Relaxed surfaces of Fe3CoGa (R-3m)

Miller indices refer to the conventional cell with roughly a = 4.1 Å, c = 24.9 Å. A slab's termination, or an adsorbate's site, needn't be the most stable one. Unless it was free, the lattice is the bulk crystal's, which may come from another functional.

A (1 0 -1 10) slab (12 Co, 36 Fe and 12 Ga atoms, net moment 114.8 μB), relaxed in r2SCAN+rVV10:
60
Lattice="4.0263 0 0 0 14.2965 0 0 0 24.3951" pbc="T T F"
Ga 2.013 0.053 6.951
Fe 0 4.352 7.015
Ga 2.013 8.575 6.964
Fe 0 10.042 7.013
Fe 0 12.828 7.048
Co 0 1.422 7.233
Fe 2.013 2.823 7.242
Fe 2.013 5.821 7.185
Co 0 7.163 7.271
Fe 2.013 11.411 7.25
Ga 0 2.911 9.147
Co 2.013 4.34 9.101
Fe 2.013 7.186 9.142
Fe 0 8.639 9.141
Fe 2.013 12.894 9.09
Fe 2.013 1.371 9.167
Fe 0 5.718 9.177
Co 2.013 9.963 9.196
Ga 0 11.435 9.156
Fe 0 14.245 9.174
Fe 0 1.408 11.122
Co 0 7.164 11.142
Fe 2.013 11.432 11.144
Fe 2.013 2.822 11.176
Fe 0 4.248 11.236
Ga 2.013 5.735 11.177
Fe 2.013 8.543 11.216
Fe 0 9.993 11.184
Co 0 12.786 11.24
Ga 2.013 14.239 11.189
Ga 0 2.769 13.218
Fe 2.013 4.256 13.159
Fe 0 5.682 13.22
Ga 0 8.562 13.206
Co 2.013 10.015 13.155
Fe 2.013 12.808 13.211
Fe 0 14.258 13.179
Co 2.013 1.341 13.253
Fe 2.013 7.096 13.273
Fe 0 11.368 13.251
Fe 2.013 2.786 15.218
Ga 2.013 5.593 15.249
Fe 0 7.133 15.228
Fe 2.013 8.555 15.221
Ga 2.013 11.366 15.239
Co 0 12.838 15.199
Fe 0 1.318 15.253
Co 0 4.165 15.294
Fe 0 9.907 15.305
Fe 2.013 14.161 15.255
Co 2.013 1.341 17.124
Fe 0 11.389 17.145
Fe 0 2.683 17.21
Fe 0 5.682 17.153
Co 2.013 7.082 17.162
Fe 2.013 9.973 17.348
Fe 2.013 4.152 17.38
Ga 0 8.451 17.444
Fe 2.013 12.759 17.382
Ga 0 14.226 17.431

A (11-20) slab (12 Co, 36 Fe and 12 Ga atoms, net moment 115.6 μB), relaxed in r2SCAN+rVV10:
60
Lattice="6.9737 0 0 2.3246 8.3248 0 0 0 24.2056" pbc="T T F"
Ga 4.673 1.696 6.862
Ga 4.626 6.628 6.862
Fe 4.649 4.162 7.044
Fe 0 0 7.051
Fe 2.357 0.769 7.065
Fe 2.308 3.293 7.141
Fe 6.99 5.031 7.141
Fe 6.941 7.556 7.065
Co 6.976 2.568 7.164
Co 2.322 5.757 7.164
Fe 5.81 0.8 8.987
Fe 3.488 7.525 8.987
Fe 3.487 0 9.102
Ga 1.183 1.669 9.122
Co 3.506 2.545 9.054
Fe 5.799 3.306 9.096
Fe 1.162 4.162 9.079
Fe 3.499 5.019 9.096
Co 5.792 5.78 9.054
Ga 8.115 6.656 9.122
Fe 0 0 11.048
Fe 2.343 0.783 11.128
Ga 4.676 1.678 11.06
Co 6.988 2.562 11.107
Fe 2.337 3.289 11.099
Fe 4.649 4.162 11.11
Fe 6.961 5.036 11.099
Co 2.311 5.763 11.107
Ga 4.622 6.647 11.06
Fe 6.955 7.541 11.128
Fe 5.83 0.783 13.077
Ga 1.189 1.678 13.146
Co 3.501 2.562 13.098
Fe 5.824 3.289 13.107
Fe 1.162 4.162 13.095
Fe 3.475 5.036 13.107
Co 5.797 5.763 13.098
Ga 8.109 6.647 13.146
Fe 3.468 7.541 13.077
Fe 3.487 0 13.158
Fe 0 0 15.104
Ga 4.67 1.669 15.084
Fe 2.312 3.306 15.109
Fe 4.649 4.162 15.126
Fe 6.986 5.019 15.109
Ga 4.628 6.656 15.084
Fe 2.323 0.8 15.219
Co 6.993 2.545 15.152
Co 2.306 5.78 15.152
Fe 6.975 7.525 15.219
Co 3.49 2.568 17.042
Co 5.809 5.757 17.042
Fe 5.844 0.769 17.141
Fe 5.795 3.293 17.065
Fe 3.503 5.031 17.065
Fe 3.454 7.556 17.141
Fe 3.487 0 17.155
Fe 1.162 4.162 17.162
Ga 1.186 1.696 17.343
Ga 8.112 6.628 17.343

A (0001) slab (4 Co, 12 Fe and 4 Ga atoms, net moment 37.4 μB), relaxed in r2SCAN+rVV10 with the first 8 atoms held:
20
Lattice="4.0263 0 0 -2.0131 3.4868 0 0 0 29.881" pbc="T T F"
Ga 0 0 12.023
Fe 0 2.325 12.932
Fe 2.013 1.162 13.709
Fe 0 0 14.486
Ga 0 2.325 15.395
Co 2.013 1.162 16.27
Fe 0 0 17.005
Fe 0 2.325 17.871
Ga 0 0 7.106
Co 0 2.325 8.037
Fe 2.013 1.162 8.546
Fe 0 0 9.554
Fe 0 2.325 10.416
Co 2.013 1.162 11.127
Fe 2.013 1.162 18.735
Co 0 0 19.464
Ga 0 2.325 20.34
Fe 2.013 1.162 21.429
Fe 0 0 21.902
Fe 0 2.325 22.829

A (10-17) slab (10 Co, 30 Fe and 10 Ga atoms, net moment 96 μB), relaxed in r2SCAN+rVV10 with the first 18 atoms held:
50
Lattice="4.0263 0 0 -2.0131 11.6403 0 0 0 26.3825" pbc="T T F"
Fe 0 8.134 11.099
Ga 2.013 9.596 11.295
Co 0 11.035 11.514
Fe 0 0.733 11.831
Fe 2.013 2.164 12.057
Fe 0 3.596 12.283
Co 2.013 4.934 12.601
Ga 0 6.373 12.82
Fe 2.013 7.835 13.016
Fe 0 9.203 13.304
Fe 2.013 10.571 13.592
Ga 2.013 0.393 13.788
Co 0 1.832 14.008
Fe 2.013 3.17 14.325
Fe 0 4.602 14.551
Fe 2.013 6.033 14.777
Co 0 7.372 15.094
Ga 2.013 8.81 15.314
Fe 0 9.062 7.237
Fe 2.013 10.519 7.395
Co 2.013 0.107 7.732
Ga 0 1.551 7.656
Fe 2.013 2.959 7.974
Fe 0 4.244 8.464
Fe 2.013 5.632 8.455
Ga 0 7.095 8.784
Co 2.013 8.62 8.881
Fe 0 9.971 9.385
Fe 2.013 11.414 9.568
Fe 2.013 1.207 9.823
Co 0 2.484 10.113
Ga 2.013 3.948 10.332
Fe 0 5.385 10.546
Fe 2.013 6.759 10.768
Fe 0 10.294 15.562
Fe 0 0.034 15.772
Fe 2.013 1.342 16.099
Ga 0 2.806 16.281
Co 2.013 4.262 16.505
Fe 0 5.572 16.786
Fe 2.013 7.028 17.049
Fe 0 8.521 17.336
Co 2.013 9.876 17.507
Ga 0 11.152 18.028
Fe 0 1.017 18.07
Fe 2.013 2.475 18.179
Fe 0 3.793 18.626
Co 0 6.681 18.831
Ga 2.013 5.229 18.914
Fe 2.013 8.064 19.116

A (10-14) slab (16 Co, 48 Fe and 16 Ga atoms, net moment 155.8 μB), relaxed in r2SCAN+rVV10 with the first 28 atoms held:
80
Lattice="8.0525 0 0 0 9.535 0 0 0 26.3171" pbc="T T F"
Ga 2.013 0.905 11.322
Ga 6.039 0.905 11.322
Co 2.013 5.599 11.363
Co 6.039 5.599 11.363
Co 0 2.236 11.91
Co 4.026 2.236 11.91
Ga 0 6.93 11.951
Ga 4.026 6.93 11.951
Fe 2.013 8.29 12.523
Fe 6.039 8.29 12.523
Fe 2.013 3.445 12.566
Fe 6.039 3.445 12.566
Fe 0 0 13.159
Fe 4.026 0 13.159
Fe 0 4.767 13.159
Fe 4.026 4.767 13.159
Fe 2.013 1.245 13.794
Fe 6.039 1.245 13.794
Fe 2.013 6.09 13.751
Fe 6.039 6.09 13.751
Ga 0 2.605 14.366
Ga 4.026 2.605 14.366
Co 0 7.299 14.407
Co 4.026 7.299 14.407
Co 2.013 3.936 14.954
Co 6.039 3.936 14.954
Ga 2.013 8.63 14.995
Ga 6.039 8.63 14.995
Fe 4.026 5.888 7.193
Fe 0 1.344 7.368
Ga 4.026 0.506 7.511
Fe 2.129 2.692 7.78
Fe 5.923 2.692 7.78
Fe 2.676 7.921 7.889
Fe 5.377 7.921 7.889
Ga 0 8.557 8.291
Co 0 3.808 8.399
Co 4.026 3.95 8.5
Ga 1.983 5.287 8.628
Ga 6.069 5.287 8.628
Co 1.948 0.502 8.855
Co 6.105 0.502 8.855
Fe 0 6.431 9.363
Fe 4.026 6.555 9.466
Fe 0 1.788 9.62
Fe 4.026 1.84 9.596
Fe 2.01 3.12 10.109
Fe 6.043 3.12 10.109
Fe 1.899 7.741 10.173
Fe 6.154 7.741 10.173
Fe 4.026 9.004 10.193
Fe 0 4.407 10.743
Fe 4.026 4.409 10.793
Fe 0 9.11 10.756
Fe 0 5.126 15.524
Fe 4.026 0.425 15.561
Fe 4.026 5.128 15.574
Fe 0 0.531 16.125
Fe 2.127 1.794 16.144
Fe 5.925 1.794 16.144
Fe 2.016 6.415 16.208
Fe 6.036 6.415 16.208
Fe 0 7.695 16.721
Fe 4.026 7.747 16.697
Fe 0 2.98 16.851
Fe 4.026 3.104 16.954
Co 2.078 9.033 17.462
Co 5.974 9.033 17.462
Ga 2.043 4.248 17.689
Ga 6.009 4.248 17.689
Co 0 5.585 17.817
Co 4.026 5.727 17.918
Ga 4.026 0.978 18.026
Fe 1.35 1.614 18.428
Fe 6.702 1.614 18.428
Fe 1.897 6.843 18.537
Fe 6.156 6.843 18.537
Ga 0 9.029 18.806
Fe 4.026 8.191 18.949
Fe 0 3.647 19.124

A (01-18) slab (10 Co, 30 Fe and 10 Ga atoms, net moment 97.1 μB), relaxed in r2SCAN+rVV10 with the first 20 atoms held:
50
Lattice="4.0263 0 0 0 12.4803 0 0 0 25.8353" pbc="T T F"
Fe 0 4.178 10.816
Fe 0 10.418 10.816
Co 2.013 12.353 11.234
Ga 2.013 6.169 11.297
Fe 0 8.109 11.722
Fe 0 1.928 11.788
Fe 2.013 3.831 12.171
Fe 2.013 10.13 12.237
Co 0 5.887 12.724
Ga 0 12.07 12.662
Fe 2.013 1.58 13.142
Fe 2.013 7.821 13.142
Ga 0 3.571 13.623
Co 0 9.755 13.56
Fe 2.013 5.511 14.047
Fe 2.013 11.811 14.114
Fe 0 1.233 14.496
Fe 0 7.532 14.563
Ga 2.013 9.473 14.987
Co 2.013 3.289 15.05
Fe 2.013 11.264 6.905
Fe 0 0.792 7.19
Fe 2.013 2.886 7.679
Ga 0 4.806 8.029
Co 0 11.146 8.155
Fe 2.013 0.54 8.454
Fe 2.013 6.81 8.572
Ga 0 8.789 8.84
Co 0 2.493 8.879
Fe 2.013 4.541 9.407
Fe 2.013 10.629 9.418
Fe 0 6.515 9.814
Fe 0 0.242 9.96
Ga 2.013 2.188 10.335
Co 2.013 8.467 10.4
Fe 0 11.405 15.435
Fe 0 5.247 15.469
Co 2.013 7.174 15.919
Ga 2.013 1.063 16.026
Fe 0 2.878 16.375
Fe 0 9.111 16.438
Fe 2.013 4.944 16.749
Fe 2.013 11.204 16.945
Co 0 0.47 17.263
Ga 0 6.894 17.547
Fe 2.013 8.848 17.721
Fe 2.013 2.895 17.943
Co 0 4.464 18.108
Ga 0 10.711 18.255
Fe 2.013 5.816 18.872

A (11-23) slab (12 Co, 36 Fe and 12 Ga atoms, net moment 115.4 μB), relaxed in r2SCAN+rVV10 with the first 22 atoms held:
60
Lattice="6.9737 0 0 -1.1623 8.5647 0 0 0 25.6668" pbc="T T F"
Ga 4.649 5.507 10.77
Fe 0 6.39 10.983
Fe 2.325 7.145 11.166
Fe 4.649 7.901 11.349
Ga 1.162 0.219 11.562
Co 3.487 1.07 11.768
Fe 5.811 1.784 11.941
Fe 1.162 2.626 12.144
Fe 3.487 3.468 12.348
Co 5.811 4.183 12.521
Ga 1.162 5.034 12.727
Fe 3.487 5.917 12.94
Fe 5.811 6.672 13.123
Fe 1.162 7.427 13.306
Ga 3.487 8.31 13.519
Co 0 0.596 13.725
Fe 2.325 1.311 13.898
Fe 4.649 2.153 14.101
Fe 0 2.995 14.305
Co 2.325 3.71 14.478
Ga 4.649 4.56 14.683
Fe 0 5.443 14.897
Fe -0.543 7.038 7.178
Fe 2.054 8.137 7.282
Fe 5.637 0.131 7.438
Ga 1.022 1.047 7.486
Co 3.372 1.914 7.956
Fe 5.73 2.683 8.075
Fe 1.136 3.498 8.16
Fe 3.503 4.336 8.466
Co 5.799 5.12 8.619
Ga 1.201 5.96 8.687
Fe 3.581 6.835 8.774
Fe 5.796 7.676 9.305
Fe 1.125 8.381 9.379
Ga 4.621 0.637 9.653
Co -0.025 1.546 9.794
Fe 2.284 2.249 10.01
Fe 4.638 3.089 10.17
Fe 0.008 3.943 10.378
Co 2.319 4.669 10.531
Fe 2.325 6.194 15.102
Fe 4.646 6.958 15.31
Ga 0.008 7.843 15.454
Co 3.505 0.097 15.696
Fe 5.811 0.838 15.842
Fe 1.175 1.704 16.059
Fe 3.523 2.514 16.191
Co 5.824 3.235 16.394
Ga 1.088 4.128 16.737
Fe 3.409 4.928 16.955
Fe 5.767 5.716 17.029
Fe 1.196 6.518 17.269
Ga 3.539 7.315 17.596
Co 5.836 8.247 17.576
Fe 2.322 0.395 17.735
Fe 4.677 1.194 18.031
Fe 0.044 2.053 18.111
Co 2.486 2.707 18.213
Ga 4.775 3.634 18.525
